Relaxed structures from a DFT study of HfCl4 adsorbed on bare α-quartz SiO2(0001), closed by siloxane bridges

They can include metastable forms and reference structures, such as a clean host or a free molecule. Learned potentials proposed many of the starting structures, and made any amorphous part.

A slab (Cl4H14HfO77Si35), relaxed in r2SCAN+rVV10 with the first 56 atoms held:
131
Lattice="12.8783 0 0 -6.4392 11.153 0 0 0 29" pbc="T T F"
O 4.898 0.035 5
H 0.004 0.703 5.009
O 0.299 1.628 5
H 8.283 2.296 5.009
O 8.578 3.221 5
H 3.683 3.89 5.009
O 3.978 4.815 5
H -0.916 5.483 5.009
O -0.621 6.408 5
H 7.363 7.076 5.009
O 7.658 8.001 5
H 2.764 8.669 5.009
O 3.058 9.595 5
H -1.836 10.263 5.009
H 6.634 0.006 5.192
H 2.035 1.599 5.192
H 10.314 3.192 5.192
H 5.714 4.786 5.192
H 1.115 6.379 5.192
H -3.485 7.972 5.192
H 4.794 9.565 5.192
O 7.541 0.274 5.441
O 2.942 1.867 5.441
O -1.658 3.46 5.441
O 6.621 5.053 5.441
O 2.022 6.647 5.441
O -2.578 8.24 5.441
O 5.701 9.833 5.441
Si 4.106 0.968 6.098
Si -0.493 2.562 6.098
Si 7.786 4.155 6.098
Si 3.187 5.748 6.098
Si -1.413 7.341 6.098
Si 6.866 8.935 6.098
Si 2.267 10.528 6.098
O 9.677 0.513 6.697
O 5.077 2.107 6.697
O 0.478 3.7 6.697
O 8.757 5.293 6.697
O 4.157 6.887 6.697
O -0.442 8.48 6.697
O -5.042 10.073 6.697
O -0.869 1.538 7.291
O 7.41 3.131 7.291
O 2.81 4.724 7.291
O -1.789 6.317 7.291
O 6.49 7.911 7.291
O 1.891 9.504 7.291
O -2.709 11.097 7.291
Si 10.744 0.739 7.89
Si 6.144 2.333 7.89
Si 1.545 3.926 7.89
Si -3.054 5.519 7.89
Si 5.224 7.113 7.89
Si 0.625 8.706 7.89
Si -3.974 10.299 7.89
O 6.544 0.881 8.458
O 1.948 2.475 8.459
O 10.221 4.065 8.456
O 5.629 5.662 8.456
O 1.03 7.254 8.454
O -3.576 8.847 8.459
O 4.705 10.44 8.457
O 10.146 1.571 9.131
O 5.554 3.169 9.133
O 0.954 4.762 9.133
O -3.643 6.354 9.134
O 4.628 7.946 9.132
O 0.036 9.541 9.134
O -4.565 11.136 9.134
Si 1.864 1.483 9.72
Si 10.135 3.071 9.715
Si 5.545 4.669 9.718
Si 0.945 6.263 9.716
Si -3.657 7.854 9.72
Si 4.619 9.445 9.717
Si 0.024 11.041 9.72
O 7.706 0.242 10.691
O 0.556 1.598 10.674
O 3.103 1.836 10.696
O 8.825 3.178 10.668
O -1.496 3.418 10.682
O 4.231 4.779 10.665
O 6.787 5.022 10.69
O -0.37 6.378 10.661
O 2.187 6.615 10.689
O 7.91 7.957 10.671
O -2.414 8.212 10.69
O 3.309 9.552 10.669
O 5.865 9.794 10.685
O -1.288 11.145 10.669
Si 7.833 0.318 12.306
Si 0.511 1.43 12.297
Si 3.238 1.907 12.31
Si 8.788 3.026 12.293
Si -1.366 3.502 12.296
Si 4.19 4.62 12.289
Si 6.913 5.097 12.306
Si -0.411 6.214 12.285
Si 2.313 6.69 12.305
Si 7.869 7.804 12.296
Si -2.286 8.282 12.305
Si 3.269 9.399 12.295
Si 5.995 9.873 12.299
Si -1.329 10.988 12.294
O 8.865 1.475 12.709
O 4.27 3.068 12.696
O -0.33 4.659 12.68
O 7.945 6.253 12.71
O 3.344 7.847 12.709
O -1.251 9.437 12.708
O -5.845 11.028 12.687
O 3.76 0.486 12.851
O 6.379 0.596 12.936
O -0.834 2.09 12.857
O 7.442 3.681 12.857
O 10.061 3.784 12.93
O 2.842 5.272 12.852
O 5.459 5.377 12.934
O -1.759 6.864 12.851
O 0.858 6.968 12.933
O 6.522 8.459 12.856
O -3.738 8.562 12.938
O 1.924 10.056 12.858
O 4.543 10.158 12.932
O 1.784 2.182 12.958
Cl 0.923 4.51 15.716
Cl 0.273 0.772 15.895
Cl 3.847 2.099 15.886
Hf 1.669 2.493 16.531
Cl 1.632 2.606 18.825

A slab (Cl4H14HfO77Si35), relaxed in r2SCAN+rVV10 with the first 56 atoms held:
131
Lattice="12.8783 0 0 -6.4392 11.153 0 0 0 29" pbc="T T F"
O 4.898 0.035 5
H 0.004 0.703 5.009
O 0.299 1.628 5
H 8.283 2.296 5.009
O 8.578 3.221 5
H 3.683 3.89 5.009
O 3.978 4.815 5
H -0.916 5.483 5.009
O -0.621 6.408 5
H 7.363 7.076 5.009
O 7.658 8.001 5
H 2.764 8.669 5.009
O 3.058 9.595 5
H -1.836 10.263 5.009
H 6.634 0.006 5.192
H 2.035 1.599 5.192
H 10.314 3.192 5.192
H 5.714 4.786 5.192
H 1.115 6.379 5.192
H -3.485 7.972 5.192
H 4.794 9.565 5.192
O 7.541 0.274 5.441
O 2.942 1.867 5.441
O -1.658 3.46 5.441
O 6.621 5.053 5.441
O 2.022 6.647 5.441
O -2.578 8.24 5.441
O 5.701 9.833 5.441
Si 4.106 0.968 6.098
Si -0.493 2.562 6.098
Si 7.786 4.155 6.098
Si 3.187 5.748 6.098
Si -1.413 7.341 6.098
Si 6.866 8.935 6.098
Si 2.267 10.528 6.098
O 9.677 0.513 6.697
O 5.077 2.107 6.697
O 0.478 3.7 6.697
O 8.757 5.293 6.697
O 4.157 6.887 6.697
O -0.442 8.48 6.697
O -5.042 10.073 6.697
O -0.869 1.538 7.291
O 7.41 3.131 7.291
O 2.81 4.724 7.291
O -1.789 6.317 7.291
O 6.49 7.911 7.291
O 1.891 9.504 7.291
O -2.709 11.097 7.291
Si 10.744 0.739 7.89
Si 6.144 2.333 7.89
Si 1.545 3.926 7.89
Si -3.054 5.519 7.89
Si 5.224 7.113 7.89
Si 0.625 8.706 7.89
Si -3.974 10.299 7.89
O 6.542 0.882 8.462
O 1.95 2.475 8.455
O 10.221 4.066 8.459
O 5.635 5.663 8.454
O 1.03 7.254 8.453
O -3.573 8.849 8.46
O 4.703 10.439 8.456
O 10.147 1.572 9.131
O 5.553 3.171 9.132
O 0.955 4.761 9.134
O -3.641 6.356 9.134
O 4.626 7.944 9.131
O 0.037 9.541 9.135
O -4.573 11.134 9.13
Si 1.862 1.481 9.714
Si 10.137 3.071 9.718
Si 5.547 4.672 9.716
Si 0.945 6.263 9.716
Si -3.654 7.856 9.721
Si 4.618 9.444 9.715
Si 0.025 11.04 9.723
O 7.709 0.242 10.693
O 0.554 1.605 10.667
O 3.106 1.82 10.688
O 8.828 3.179 10.671
O -1.495 3.415 10.687
O 4.231 4.791 10.659
O 6.789 5.018 10.69
O -0.37 6.38 10.659
O 2.187 6.615 10.689
O 7.913 7.958 10.672
O -2.412 8.215 10.692
O 3.309 9.551 10.668
O 5.866 9.79 10.68
O -1.285 11.142 10.677
Si 7.838 0.318 12.308
Si 0.515 1.434 12.289
Si 3.244 1.907 12.3
Si 8.791 3.027 12.297
Si -1.362 3.501 12.3
Si 4.191 4.624 12.282
Si 6.915 5.096 12.306
Si -0.41 6.215 12.283
Si 2.314 6.689 12.305
Si 7.87 7.805 12.297
Si -2.285 8.283 12.308
Si 3.272 9.398 12.294
Si 5.997 9.874 12.294
Si -1.325 10.989 12.303
O 8.869 1.475 12.71
O 4.28 3.067 12.669
O -0.325 4.66 12.677
O 7.945 6.253 12.71
O 3.346 7.846 12.708
O -1.253 9.438 12.716
O -5.841 11.031 12.674
O 3.769 0.496 12.864
O 6.385 0.595 12.942
O -0.827 2.089 12.86
O 1.79 2.186 12.946
O 7.446 3.682 12.86
O 10.066 3.783 12.935
O 2.843 5.27 12.852
O 5.46 5.377 12.932
O -1.757 6.864 12.851
O 0.86 6.969 12.933
O 6.524 8.463 12.856
O -3.738 8.562 12.94
O 1.928 10.055 12.859
O 4.546 10.159 12.928
Cl 0.186 3.957 15.828
Cl 1.078 0.266 15.884
Cl 3.832 2.879 15.873
Hf 1.691 2.379 16.565
Cl 1.673 2.41 18.862

A slab (Cl4H14HfO77Si35), relaxed in r2SCAN+rVV10 with the first 56 atoms held:
131
Lattice="12.8783 0 0 -6.4392 11.153 0 0 0 29" pbc="T T F"
O 4.898 0.035 5
H 0.004 0.703 5.009
O 0.299 1.628 5
H 8.283 2.296 5.009
O 8.578 3.221 5
H 3.683 3.89 5.009
O 3.978 4.815 5
H -0.916 5.483 5.009
O -0.621 6.408 5
H 7.363 7.076 5.009
O 7.658 8.001 5
H 2.764 8.669 5.009
O 3.058 9.595 5
H -1.836 10.263 5.009
H 6.634 0.006 5.192
H 2.035 1.599 5.192
H 10.314 3.192 5.192
H 5.714 4.786 5.192
H 1.115 6.379 5.192
H -3.485 7.972 5.192
H 4.794 9.565 5.192
O 7.541 0.274 5.441
O 2.942 1.867 5.441
O -1.658 3.46 5.441
O 6.621 5.053 5.441
O 2.022 6.647 5.441
O -2.578 8.24 5.441
O 5.701 9.833 5.441
Si 4.106 0.968 6.098
Si -0.493 2.562 6.098
Si 7.786 4.155 6.098
Si 3.187 5.748 6.098
Si -1.413 7.341 6.098
Si 6.866 8.935 6.098
Si 2.267 10.528 6.098
O 9.677 0.513 6.697
O 5.077 2.107 6.697
O 0.478 3.7 6.697
O 8.757 5.293 6.697
O 4.157 6.887 6.697
O -0.442 8.48 6.697
O -5.042 10.073 6.697
O -0.869 1.538 7.291
O 7.41 3.131 7.291
O 2.81 4.724 7.291
O -1.789 6.317 7.291
O 6.49 7.911 7.291
O 1.891 9.504 7.291
O -2.709 11.097 7.291
Si 10.744 0.739 7.89
Si 6.144 2.333 7.89
Si 1.545 3.926 7.89
Si -3.054 5.519 7.89
Si 5.224 7.113 7.89
Si 0.625 8.706 7.89
Si -3.974 10.299 7.89
O 6.549 0.882 8.456
O 1.954 2.475 8.453
O 10.224 4.067 8.458
O 5.628 5.662 8.457
O 1.023 7.254 8.46
O -3.576 8.847 8.458
O 4.701 10.438 8.456
O 10.157 1.574 9.135
O 5.556 3.169 9.134
O 0.956 4.76 9.135
O -3.651 6.352 9.131
O 4.624 7.944 9.13
O 0.034 9.543 9.133
O -4.568 11.135 9.132
Si 1.863 1.483 9.714
Si 10.141 3.075 9.72
Si 5.545 4.669 9.718
Si 0.944 6.26 9.721
Si -3.66 7.851 9.717
Si 4.614 9.444 9.715
Si 0.024 11.044 9.718
O 5.149 0.007 10.664
O 7.705 0.24 10.693
O 0.548 1.607 10.656
O 3.105 1.824 10.691
O 8.829 3.178 10.67
O -1.496 3.436 10.691
O 4.231 4.776 10.666
O 6.787 5.024 10.69
O -0.366 6.363 10.674
O 2.188 6.616 10.691
O 7.91 7.96 10.671
O -2.413 8.196 10.684
O 3.305 9.552 10.669
O 5.862 9.788 10.681
Si 7.832 0.316 12.309
Si 0.508 1.437 12.279
Si 3.234 1.906 12.305
Si 8.786 3.026 12.295
Si -1.368 3.505 12.306
Si 4.19 4.617 12.29
Si 6.914 5.1 12.306
Si -0.408 6.21 12.299
Si 2.317 6.689 12.306
Si 7.872 7.809 12.296
Si -2.281 8.28 12.297
Si 3.27 9.4 12.294
Si 5.995 9.876 12.294
Si -1.328 10.991 12.287
O 8.861 1.475 12.711
O 4.27 3.063 12.694
O -0.335 4.658 12.714
O 7.945 6.257 12.711
O 3.347 7.847 12.708
O -1.239 9.435 12.674
O -5.845 11.034 12.667
O -0.839 2.085 12.849
O 3.761 0.485 12.861
O 6.377 0.596 12.938
O 1.779 2.186 12.933
O 7.441 3.683 12.856
O 10.057 3.783 12.938
O 2.843 5.271 12.854
O 5.458 5.376 12.935
O -1.755 6.867 12.859
O 0.863 6.967 12.939
O 6.527 8.466 12.859
O -3.732 8.569 12.932
O 1.925 10.055 12.86
O 4.544 10.159 12.928
Cl 3.735 2.117 15.932
Cl -1.815 9.586 15.901
Cl -5.447 10.65 15.864
Hf 3.106 0.009 16.617
Cl -3.369 11.129 18.914

A slab (Cl4H14HfO77Si35), relaxed in r2SCAN+rVV10 with the first 56 atoms held:
131
Lattice="12.8783 0 0 -6.4392 11.153 0 0 0 29" pbc="T T F"
O 4.898 0.035 5
H 0.004 0.703 5.009
O 0.299 1.628 5
H 8.283 2.296 5.009
O 8.578 3.221 5
H 3.683 3.89 5.009
O 3.978 4.815 5
H -0.916 5.483 5.009
O -0.621 6.408 5
H 7.363 7.076 5.009
O 7.658 8.001 5
H 2.764 8.669 5.009
O 3.058 9.595 5
H -1.836 10.263 5.009
H 6.634 0.006 5.192
H 2.035 1.599 5.192
H 10.314 3.192 5.192
H 5.714 4.786 5.192
H 1.115 6.379 5.192
H -3.485 7.972 5.192
H 4.794 9.565 5.192
O 7.541 0.274 5.441
O 2.942 1.867 5.441
O -1.658 3.46 5.441
O 6.621 5.053 5.441
O 2.022 6.647 5.441
O -2.578 8.24 5.441
O 5.701 9.833 5.441
Si 4.106 0.968 6.098
Si -0.493 2.562 6.098
Si 7.786 4.155 6.098
Si 3.187 5.748 6.098
Si -1.413 7.341 6.098
Si 6.866 8.935 6.098
Si 2.267 10.528 6.098
O 9.677 0.513 6.697
O 5.077 2.107 6.697
O 0.478 3.7 6.697
O 8.757 5.293 6.697
O 4.157 6.887 6.697
O -0.442 8.48 6.697
O -5.042 10.073 6.697
O -0.869 1.538 7.291
O 7.41 3.131 7.291
O 2.81 4.724 7.291
O -1.789 6.317 7.291
O 6.49 7.911 7.291
O 1.891 9.504 7.291
O -2.709 11.097 7.291
Si 10.744 0.739 7.89
Si 6.144 2.333 7.89
Si 1.545 3.926 7.89
Si -3.054 5.519 7.89
Si 5.224 7.113 7.89
Si 0.625 8.706 7.89
Si -3.974 10.299 7.89
O 6.54 0.881 8.46
O 1.954 2.475 8.454
O 10.234 4.071 8.461
O 5.626 5.663 8.462
O 1.026 7.256 8.463
O -3.575 8.85 8.465
O 4.703 10.442 8.462
O 10.15 1.577 9.131
O 5.556 3.17 9.134
O 0.957 4.761 9.135
O -3.647 6.356 9.131
O 4.622 7.947 9.128
O 0.022 9.54 9.127
O -4.568 11.137 9.131
Si 1.866 1.484 9.715
Si 10.144 3.076 9.72
Si 5.543 4.669 9.723
Si 0.946 6.261 9.723
Si -3.655 7.853 9.724
Si 4.617 9.444 9.719
Si 0.015 11.037 9.718
O 7.702 0.224 10.685
O 0.55 1.603 10.658
O 3.108 1.829 10.691
O 8.831 3.196 10.667
O -1.492 3.416 10.698
O 4.231 4.771 10.673
O 6.785 5.023 10.696
O -0.366 6.359 10.675
O 2.189 6.616 10.695
O 7.915 7.955 10.679
O -2.409 8.202 10.694
O 3.309 9.55 10.674
O 5.866 9.782 10.686
O -1.294 11.142 10.672
Si 7.834 0.312 12.299
Si 0.514 1.43 12.28
Si 3.235 1.907 12.307
Si 8.79 3.027 12.29
Si -1.364 3.493 12.313
Si 4.189 4.617 12.299
Si 6.914 5.094 12.311
Si -0.407 6.203 12.299
Si 2.316 6.691 12.311
Si 7.873 7.802 12.304
Si -2.281 8.278 12.31
Si 3.274 9.4 12.3
Si 6 9.871 12.299
Si -1.33 10.989 12.298
O 8.87 1.47 12.678
O 4.264 3.065 12.711
O -0.331 4.65 12.71
O 7.945 6.25 12.718
O 3.346 7.849 12.717
O -1.252 9.437 12.712
O -5.834 11.027 12.668
O 3.765 0.493 12.863
O 6.383 0.595 12.933
O -0.836 2.07 12.861
O 1.779 2.188 12.933
O 7.444 3.678 12.859
O 10.062 3.773 12.945
O 2.845 5.275 12.861
O 5.46 5.372 12.943
O -1.753 6.861 12.861
O 0.861 6.963 12.942
O 6.527 8.46 12.865
O -3.733 8.557 12.944
O 1.929 10.057 12.865
O 4.549 10.161 12.933
Cl 9.678 1.486 15.859
Cl 0.125 3.291 15.943
Cl 6.463 10.665 15.915
Hf 11.842 1.427 16.636
Cl 11.797 1.403 18.934
